Relaxed structures: Ti3C2F

Shear strain was applied to Ti3C2F between [100] and [001]. The strain is the decrease of the right angle between them, in hundredths of a radian. Indices refer to the conventional cell of the ordered crystal (P-4m2). Only the atoms relaxed in the strained cells.

Ti3C2F (P-4m2), +1.12% shear strain between [100] and [001], relaxed in PBEsol (VASP):
{"group": "Pm", "cell": {"a": 2.902, "b": 2.902, "c": 8.013, "beta": 90.64}, "sites": [["C", "1a", 0.4991, 0, 0.3045], ["C", "1b", 0.9998, 0.5, 0.6955], ["F", "1a", 0.9989, 0, 0], ["Ti", "1a", 0.0007, 0, 0.5], ["Ti", "1a", 0.503, 0, 0.7924], ["Ti", "1b", 0.9984, 0.5, 0.2076]]}

Ti3C2F (P-4m2), +2.25% shear strain between [100] and [001], relaxed in PBEsol (VASP):
{"group": "Pm", "cell": {"a": 2.902, "b": 2.902, "c": 8.014, "beta": 91.29}, "sites": [["C", "1a", 0.4981, 0, 0.3045], ["C", "1b", 0.9998, 0.5, 0.6955], ["F", "1a", 0.9977, 0, 0.0002], ["Ti", "1a", 0.0015, 0, 0.5], ["Ti", "1a", 0.5061, 0, 0.7922], ["Ti", "1b", 0.9967, 0.5, 0.2076]]}

Ti3C2F (P-4m2), +3.38% shear strain between [100] and [001], relaxed in PBEsol (VASP):
{"group": "Pm", "cell": {"a": 2.903, "b": 2.902, "c": 8.014, "beta": 91.94}, "sites": [["C", "1a", 0.4971, 0, 0.3045], ["C", "1b", 0.0001, 0.5, 0.6956], ["F", "1a", 0.9961, 0, 0.0005], ["Ti", "1a", 0.0022, 0, 0.4999], ["Ti", "1a", 0.5095, 0, 0.7919], ["Ti", "1b", 0.995, 0.5, 0.2076]]}
